Relaxed structures: Pm-3m Ti3AlN(100) on P42/mnm ZnSb2O6(100)

5 cells of Ti3AlN(100) on 2 of ZnSb2O6(100), with [02-1] along [001]; the film is strained by +1.6% and +1.2% in the plane and −1.3% along its normal. The learned potential PET-MAD placed the film on the substrate, for up to three pairs of terminations. DFT then relaxed up to 6 Å on each side of the interface, with the rest of the substrate held and the rest of the film rigid, and the same atoms of each slab alone.

The interface (15 Al, 15 N, 96 O, 32 Sb, 45 Ti and 16 Zn atoms), relaxed in r2SCAN+rVV10:
219
Lattice="0 9.299 0 -9.3351 0 0 0 0 44.8" pbc="T T F"
O -6.393 2.947 7.063
O -1.725 2.947 7.063
O -6.387 6.352 7.064
O -1.719 6.352 7.064
O -6.223 0 7.225
O -1.555 0 7.225
Zn -6.763 4.65 7.902
Zn -2.095 4.65 7.902
Sb -6.948 1.566 8.213
Sb -2.281 1.566 8.213
Sb -6.947 7.731 8.212
Sb -2.28 7.731 8.212
O -8.048 0 8.928
O -3.381 0 8.928
O -8.093 3.003 9.006
O -3.426 3.003 9.006
O -8.093 6.295 9.004
O -3.425 6.295 9.004
O -5.625 4.65 9.63
O -0.957 4.65 9.63
O -5.669 1.577 9.677
O -1.002 1.577 9.677
O -5.67 7.724 9.677
O -1.003 7.724 9.677
Sb -4.685 3.098 10.511
Sb -0.017 3.098 10.511
Sb -4.685 6.203 10.511
Sb -0.017 6.203 10.511
Zn -9.304 0.002 10.565
Zn -4.637 0.002 10.565
O -8.39 1.612 11.433
O -3.723 1.612 11.433
O -8.449 4.651 11.383
O -3.781 4.651 11.383
O -8.39 7.689 11.433
O -3.722 7.689 11.433
O -6.064 3.051 11.945
O -1.397 3.051 11.945
O -6.064 6.248 11.946
O -1.396 6.248 11.946
O -6.107 0.001 11.989
O -1.44 0.001 11.989
Sb -7.001 1.559 12.863
Sb -2.334 1.559 12.863
Zn -7.001 4.65 12.863
Zn -2.334 4.65 12.863
Sb -7.001 7.74 12.863
Sb -2.334 7.74 12.863
O -7.886 0 13.748
O -3.218 0 13.748
O -7.931 3.04 13.793
O -3.264 3.04 13.793
O -7.931 6.259 13.793
O -3.264 6.259 13.793
O -5.598 1.609 14.267
O -0.93 1.609 14.267
O -5.552 4.65 14.312
O -0.885 4.65 14.312
O -5.598 7.689 14.267
O -0.93 7.689 14.267
Zn -4.668 0 15.197
Zn 0 0 15.197
Sb -4.668 3.091 15.197
Sb 0 3.091 15.197
Sb -4.668 6.208 15.197
Sb 0 6.208 15.197
O -8.405 1.609 16.127
O -3.737 1.609 16.127
O -8.45 4.65 16.081
O -3.783 4.65 16.081
O -8.405 7.689 16.127
O -3.737 7.689 16.127
O -6.117 0 16.646
O -1.449 0 16.646
O -6.071 3.04 16.601
O -1.404 3.04 16.601
O -6.071 6.259 16.601
O -1.404 6.259 16.601
Sb -7.001 1.559 17.531
Sb -2.334 1.559 17.531
Zn -7.001 4.65 17.531
Zn -2.334 4.65 17.531
Sb -7.001 7.74 17.531
Sb -2.334 7.74 17.531
O -7.886 0 18.415
O -3.218 0 18.415
O -7.931 3.04 18.461
O -3.264 3.04 18.461
O -7.931 6.259 18.461
O -3.264 6.259 18.461
O -5.598 1.609 18.934
O -0.93 1.609 18.934
O -5.598 7.689 18.934
O -0.93 7.689 18.934
O -5.552 4.65 18.98
O -0.885 4.65 18.98
Zn -4.668 0 19.864
Zn 0 0 19.864
Sb -4.668 3.091 19.864
Sb 0 3.091 19.864
Sb -4.668 6.208 19.864
Sb 0 6.208 19.864
O -8.411 1.603 20.797
O -3.705 1.624 20.796
O -8.436 4.649 20.757
O -3.788 4.654 20.768
O -8.401 7.702 20.782
O -3.715 7.685 20.789
O -1.419 0.013 21.342
O -6.047 2.991 21.319
O -1.351 3.084 21.347
O -6.054 6.292 21.311
O -1.34 6.25 21.37
O -6.048 9.292 21.366
Zn -6.963 4.647 22.14
Sb -7.033 1.517 22.199
Sb -2.315 1.584 22.201
Zn -2.348 4.667 22.222
Sb -7.032 7.762 22.205
Sb -2.331 7.755 22.182
O -3.254 0.018 23.028
O -7.943 3.014 23.14
O -3.298 3.066 23.138
O -8.031 6.297 23.1
O -7.896 9.294 23.108
O -3.289 6.283 23.153
O -5.596 4.651 23.599
O -1.044 1.579 23.727
O -5.704 1.576 23.764
O -5.751 7.671 23.772
O -1.159 7.774 23.822
O -0.88 4.663 23.939
Zn -4.708 0.023 24.344
Sb -4.704 3.103 24.54
Sb -9.307 2.956 24.551
Sb -4.652 6.234 24.592
Sb -9.324 6.368 24.576
Zn -1.841 8.996 25.445
O -3.226 1.437 25.465
O -3.784 8.052 25.493
O -7.551 1.518 27.203
Ti -2.981 1.594 27.228
O -5.804 7.13 27.302
O -0.125 5.186 27.429
Ti -3.965 7.976 27.412
Ti -9.319 0.618 27.46
N -6.645 4.324 27.513
Ti -0.958 7.023 27.532
N -8.541 8.056 27.528
N -1.119 2.389 27.597
O -3.837 3.408 27.639
N -2.877 6.227 27.587
N -4.734 0.577 27.675
Ti -5.787 2.483 27.826
Ti -8.518 3.373 27.791
Ti -4.8 5.274 27.87
Ti -7.579 6.173 27.857
Ti -6.666 8.959 27.852
Ti -1.982 4.333 27.97
Al -1.999 8.974 29.632
Ti -4.691 0.501 29.722
Ti -0.986 2.257 29.676
Ti -6.684 4.299 29.69
Ti -2.857 6.372 29.7
Ti -8.726 8.136 29.679
Al -7.593 1.505 29.788
Al -3.874 3.374 29.76
Al -0.103 5.265 29.769
Al -5.71 7.105 29.809
Ti -1.967 4.303 31.551
N -4.779 0.583 31.733
Ti -2.9 1.484 31.716
N -1.065 2.449 31.708
Ti -5.674 2.458 31.679
Ti -8.489 3.313 31.731
N -6.641 4.31 31.726
Ti -4.784 5.272 31.672
Ti -7.641 6.147 31.682
N -2.895 6.152 31.717
N -8.517 8.029 31.704
Ti -6.659 8.959 31.689
Ti -0.14 0.579 31.821
Ti -1.072 7.162 31.798
Ti -3.811 8.037 31.796
Ti -4.78 0.585 33.741
Al -7.582 1.513 33.723
Ti -1.046 2.445 33.741
Al -3.848 3.373 33.723
Ti -6.647 4.305 33.741
Al -0.114 5.233 33.723
Ti -2.913 6.165 33.741
Al -5.715 7.093 33.723
Ti -8.514 8.024 33.741
Al -1.981 8.953 33.723
Ti -0.113 0.586 35.741
Ti -2.916 1.511 35.74
Ti -5.714 2.446 35.741
Ti -8.517 3.371 35.74
Ti -1.98 4.306 35.741
Ti -4.783 5.231 35.74
Ti -7.581 6.165 35.741
Ti -1.049 7.091 35.74
Ti -3.847 8.025 35.741
Ti -6.65 8.951 35.74
N -4.784 0.584 35.766
N -1.05 2.444 35.766
N -6.651 4.304 35.766
N -2.917 6.163 35.766
N -8.518 8.023 35.766
Ti -4.781 0.583 37.739
Al -7.581 1.515 37.665
Ti -1.047 2.443 37.739
Al -3.847 3.375 37.665
Ti -6.648 4.303 37.739
Al -0.113 5.235 37.665
Ti -2.914 6.163 37.739
Al -5.714 7.095 37.665
Ti -8.515 8.022 37.739
Al -1.98 8.954 37.665

The strained slab of Pm-3m Ti3AlN(100) alone (15 Al, 15 N and 45 Ti atoms), relaxed in r2SCAN+rVV10:
75
Lattice="0 9.299 0 -9.3351 0 0 0 0 24" pbc="T T F"
N -4.757 0.599 6.906
N -1.023 2.459 6.906
N -6.624 4.319 6.906
N -2.89 6.179 6.906
N -8.491 8.038 6.906
Ti -0.09 0.599 7.23
Ti -2.89 1.53 7.231
Ti -5.691 2.459 7.23
Ti -8.492 3.389 7.231
Ti -1.957 4.319 7.23
Ti -4.758 5.249 7.231
Ti -7.558 6.178 7.23
Ti -1.024 7.109 7.231
Ti -3.824 8.038 7.23
Ti -6.625 8.969 7.231
Al -7.558 1.53 9.048
Al -3.824 3.389 9.048
Al -0.09 5.249 9.048
Al -5.691 7.109 9.048
Al -1.957 8.969 9.048
Ti -4.758 0.6 9.065
Ti -1.024 2.46 9.065
Ti -6.625 4.319 9.065
Ti -2.891 6.179 9.065
Ti -8.492 8.039 9.065
N -4.758 0.601 11.071
Ti -0.09 0.601 11.086
Ti -2.89 1.529 11.087
Ti -5.691 2.461 11.086
N -1.024 2.461 11.071
Ti -8.491 3.389 11.087
N -6.625 4.32 11.071
Ti -1.957 4.321 11.086
Ti -4.757 5.249 11.087
Ti -7.558 6.18 11.086
N -2.891 6.18 11.071
Ti -1.023 7.108 11.087
N -8.492 8.04 11.071
Ti -3.824 8.04 11.086
Ti -6.624 8.968 11.087
Ti -4.756 0.601 13.098
Al -7.558 1.529 13.08
Ti -1.022 2.461 13.098
Al -3.824 3.389 13.08
Ti -6.623 4.32 13.098
Al -0.09 5.248 13.08
Ti -2.889 6.18 13.098
Al -5.691 7.108 13.08
Ti -8.49 8.04 13.098
Al -1.957 8.968 13.08
N -4.76 0.599 15.123
Ti -0.089 0.602 15.098
Ti -2.892 1.527 15.097
Ti -5.69 2.461 15.098
N -1.026 2.459 15.123
Ti -8.493 3.387 15.097
N -6.627 4.319 15.123
Ti -1.956 4.321 15.098
Ti -4.759 5.247 15.097
Ti -7.557 6.181 15.098
N -2.893 6.179 15.123
Ti -1.025 7.106 15.097
N -8.494 8.039 15.123
Ti -3.823 8.041 15.098
Ti -6.626 8.966 15.097
Al -7.557 1.531 17.022
Al -3.822 3.39 17.022
Al -0.089 5.25 17.022
Al -5.689 7.11 17.022
Al -1.956 8.97 17.022
Ti -4.756 0.599 17.097
Ti -1.022 2.458 17.097
Ti -6.624 4.318 17.097
Ti -2.889 6.178 17.097
Ti -8.491 8.038 17.097

The interface (15 Al, 15 N, 96 O, 32 Sb, 45 Ti and 16 Zn atoms), relaxed in r2SCAN+rVV10:
219
Lattice="0 9.299 0 -9.3351 0 0 0 0 44.8" pbc="T T F"
O -6.393 2.947 7.181
O -1.725 2.947 7.181
O -6.387 6.352 7.182
O -1.719 6.352 7.182
O -6.223 0 7.343
O -1.555 0 7.343
Zn -6.763 4.65 8.02
Zn -2.095 4.65 8.02
Sb -6.948 1.566 8.33
Sb -2.281 1.566 8.33
Sb -6.947 7.731 8.33
Sb -2.28 7.731 8.33
O -8.048 0 9.046
O -3.381 0 9.046
O -8.093 3.003 9.124
O -3.426 3.003 9.124
O -8.093 6.295 9.122
O -3.425 6.295 9.122
O -5.625 4.65 9.748
O -0.957 4.65 9.748
O -5.669 1.577 9.795
O -1.002 1.577 9.795
O -5.67 7.724 9.795
O -1.003 7.724 9.795
Sb -4.685 3.098 10.629
Sb -0.017 3.098 10.629
Sb -4.685 6.203 10.629
Sb -0.017 6.203 10.629
Zn -9.304 0.002 10.683
Zn -4.637 0.002 10.683
O -8.449 4.651 11.501
O -3.781 4.651 11.501
O -8.39 1.612 11.551
O -3.723 1.612 11.551
O -8.39 7.689 11.551
O -3.722 7.689 11.551
O -6.107 0.001 12.107
O -1.44 0.001 12.107
O -6.064 3.051 12.063
O -1.397 3.051 12.063
O -6.064 6.248 12.064
O -1.396 6.248 12.064
Sb -7.001 1.559 12.981
Sb -2.334 1.559 12.981
Zn -7.001 4.65 12.981
Zn -2.334 4.65 12.981
Sb -7.001 7.74 12.981
Sb -2.334 7.74 12.981
O -7.886 0 13.866
O -3.218 0 13.866
O -7.931 3.04 13.911
O -3.264 3.04 13.911
O -7.931 6.259 13.911
O -3.264 6.259 13.911
O -5.598 1.609 14.385
O -0.93 1.609 14.385
O -5.552 4.65 14.43
O -0.885 4.65 14.43
O -5.598 7.689 14.385
O -0.93 7.689 14.385
Zn -4.668 0 15.315
Zn 0 0 15.315
Sb -4.668 3.091 15.315
Sb 0 3.091 15.315
Sb -4.668 6.208 15.315
Sb 0 6.208 15.315
O -8.405 1.609 16.245
O -3.737 1.609 16.245
O -8.45 4.65 16.199
O -3.783 4.65 16.199
O -8.405 7.689 16.245
O -3.737 7.689 16.245
O -6.071 3.04 16.719
O -1.404 3.04 16.719
O -6.071 6.259 16.719
O -1.404 6.259 16.719
O -6.117 0 16.764
O -1.449 0 16.764
Sb -7.001 1.559 17.649
Sb -2.334 1.559 17.649
Zn -7.001 4.65 17.649
Zn -2.334 4.65 17.649
Sb -7.001 7.74 17.649
Sb -2.334 7.74 17.649
O -7.886 0 18.533
O -3.218 0 18.533
O -7.931 3.04 18.579
O -3.264 3.04 18.579
O -7.931 6.259 18.579
O -3.264 6.259 18.579
O -5.598 1.609 19.052
O -0.93 1.609 19.052
O -5.552 4.65 19.098
O -0.885 4.65 19.098
O -5.598 7.689 19.052
O -0.93 7.689 19.052
Zn -4.668 0 19.982
Zn 0 0 19.982
Sb -4.668 3.091 19.982
Sb 0 3.091 19.982
Sb -4.668 6.208 19.982
Sb 0 6.208 19.982
O -8.452 4.65 20.896
O -3.792 4.653 20.903
O -8.431 7.696 20.939
O -8.426 1.603 20.95
O -3.751 1.616 20.959
O -3.759 7.688 20.952
O -1.456 0.011 21.424
O -6.064 3.027 21.404
O -1.398 3.072 21.407
O -1.392 6.237 21.426
O -6.061 6.254 21.439
O -6.103 9.262 21.465
Sb -6.992 1.539 22.295
Sb -2.309 1.575 22.319
Zn -6.996 4.641 22.302
Zn -2.292 4.649 22.341
Sb -7.037 7.72 22.318
Sb -2.326 7.747 22.301
O -3.204 0.011 23.24
O -7.817 3.02 23.325
O -3.205 3.041 23.335
O -7.939 6.281 23.326
O -3.22 6.272 23.339
O -7.857 9.292 23.267
O -0.888 1.637 23.705
O -5.452 4.574 23.7
O -0.985 7.723 23.733
O -5.573 1.521 23.751
O -5.696 7.658 23.849
O -0.786 4.587 23.962
Zn -0.146 0.014 24.42
Zn -4.723 9.24 24.509
Sb -4.705 6.145 24.635
Sb -4.646 2.99 24.68
Sb -9.152 3.059 24.776
Sb -9.303 6.223 24.791
O -8.003 4.745 25.571
O -2.664 1.701 26.096
O -4.037 8.507 26.162
O -8.994 9.267 26.288
O -6.748 0.954 26.405
O -2.761 4.469 26.431
Al -2.053 2.961 27.246
Al -7.784 5.026 27.34
Ti -3.224 0.51 27.399
Ti -8.514 1.809 27.404
Ti -7.197 8.589 27.382
Ti -4.468 4.479 27.466
Ti -1.732 5.761 27.465
Al -4.217 7.298 27.551
Al -5.822 1.638 27.734
Al -0.585 8.738 27.695
Ti -6.013 6.189 29.242
Ti -0.436 4.131 29.262
Ti -8.771 6.859 29.296
N -8.76 2.34 29.401
Ti -6.928 3.399 29.38
N -5.054 4.345 29.433
N -1.327 6.05 29.433
N -6.991 7.966 29.393
N -3.213 0.547 29.476
Ti -1.32 1.423 29.511
Ti -4.066 2.488 29.533
Ti -2.263 7.956 29.572
Ti -5.108 8.944 29.594
Ti -7.912 0.476 29.66
Ti -3.223 5.301 29.65
Ti -3.193 0.576 31.508
Al -5.999 1.505 31.494
Ti -8.819 2.486 31.472
Al -2.251 3.345 31.501
Ti -5.18 4.329 31.483
Al -7.877 5.175 31.457
Ti -1.199 6.093 31.485
Al -4.167 7.079 31.523
Ti -6.978 7.84 31.479
Al -0.424 8.885 31.516
Ti -7.879 0.552 33.5
N -3.211 0.551 33.507
Ti -1.344 1.478 33.499
N -8.812 2.411 33.507
Ti -4.145 2.412 33.5
Ti -6.945 3.337 33.499
N -5.078 4.271 33.507
Ti -0.411 4.271 33.5
Ti -3.211 5.197 33.499
Ti -6.012 6.131 33.5
N -1.344 6.131 33.507
Ti -8.812 7.057 33.499
N -6.945 7.99 33.507
Ti -2.278 7.991 33.5
Ti -5.078 8.917 33.499
Ti -3.213 0.551 35.523
Al -6.01 1.48 35.53
Ti -8.814 2.411 35.523
Al -2.276 3.34 35.53
Ti -5.08 4.271 35.523
Al -7.877 5.199 35.53
Ti -1.346 6.13 35.523
Al -4.143 7.059 35.53
Ti -6.947 7.99 35.523
Al -0.409 8.919 35.53
Ti -7.879 0.547 37.355
Ti -1.345 1.478 37.357
Ti -4.144 2.407 37.355
Ti -6.946 3.338 37.357
Ti -0.41 4.267 37.355
Ti -3.212 5.198 37.357
Ti -6.011 6.127 37.355
Ti -8.813 7.058 37.357
Ti -2.277 7.986 37.355
Ti -5.079 8.918 37.357
N -3.21 0.548 37.685
N -8.811 2.407 37.685
N -5.077 4.267 37.685
N -1.343 6.127 37.685
N -6.944 7.987 37.685

The strained slab of Pm-3m Ti3AlN(100) alone (15 Al, 15 N and 45 Ti atoms), relaxed in r2SCAN+rVV10:
75
Lattice="0 9.299 0 -9.3351 0 0 0 0 24" pbc="T T F"
Ti -3.175 0.497 6.897
Al -5.977 1.427 6.932
Ti -8.777 2.356 6.897
Al -2.242 3.286 6.932
Ti -5.043 4.216 6.897
Al -7.844 5.146 6.932
Ti -1.308 6.076 6.897
Al -4.11 7.006 6.932
Ti -6.91 7.935 6.897
Al -0.376 8.866 6.932
Ti -7.844 0.497 8.939
N -3.176 0.497 8.863
Ti -1.309 1.427 8.943
N -8.777 2.357 8.863
Ti -4.11 2.357 8.938
Ti -6.91 3.286 8.942
N -5.043 4.217 8.863
Ti -0.376 4.217 8.939
Ti -3.176 5.146 8.942
Ti -5.977 6.077 8.939
N -1.31 6.077 8.863
Ti -8.777 7.006 8.943
N -6.91 7.936 8.863
Ti -2.243 7.936 8.939
Ti -5.043 8.866 8.942
Ti -3.177 0.497 10.896
Al -5.977 1.427 10.908
Ti -8.778 2.357 10.896
Al -2.243 3.287 10.908
Ti -5.043 4.217 10.896
Al -7.844 5.147 10.908
Ti -1.31 6.076 10.896
Al -4.11 7.006 10.908
Ti -6.91 7.936 10.896
Al -0.376 8.866 10.908
Ti -7.845 0.499 12.913
N -3.177 0.498 12.92
Ti -1.31 1.425 12.912
N -8.778 2.358 12.92
Ti -4.111 2.359 12.913
Ti -6.911 3.285 12.912
N -5.044 4.218 12.92
Ti -0.377 4.219 12.913
Ti -3.177 5.144 12.912
Ti -5.978 6.078 12.913
N -1.31 6.078 12.92
Ti -8.778 7.004 12.912
N -6.911 7.938 12.92
Ti -2.244 7.938 12.913
Ti -5.044 8.864 12.912
Ti -3.178 0.498 14.935
Al -5.976 1.427 14.943
Ti -8.779 2.358 14.935
Al -2.242 3.287 14.943
Ti -5.045 4.218 14.935
Al -7.843 5.146 14.943
Ti -1.311 6.078 14.935
Al -4.109 7.006 14.943
Ti -6.912 7.937 14.935
Al -0.375 8.866 14.943
Ti -7.844 0.494 16.768
Ti -1.31 1.426 16.77
Ti -4.11 2.354 16.768
Ti -6.911 3.285 16.77
Ti -0.376 4.214 16.768
Ti -3.177 5.145 16.77
Ti -5.977 6.074 16.768
Ti -8.778 7.005 16.77
Ti -2.243 7.934 16.768
Ti -5.044 8.865 16.77
N -3.175 0.495 17.098
N -8.776 2.355 17.098
N -5.042 4.214 17.098
N -1.308 6.074 17.098
N -6.909 7.934 17.098
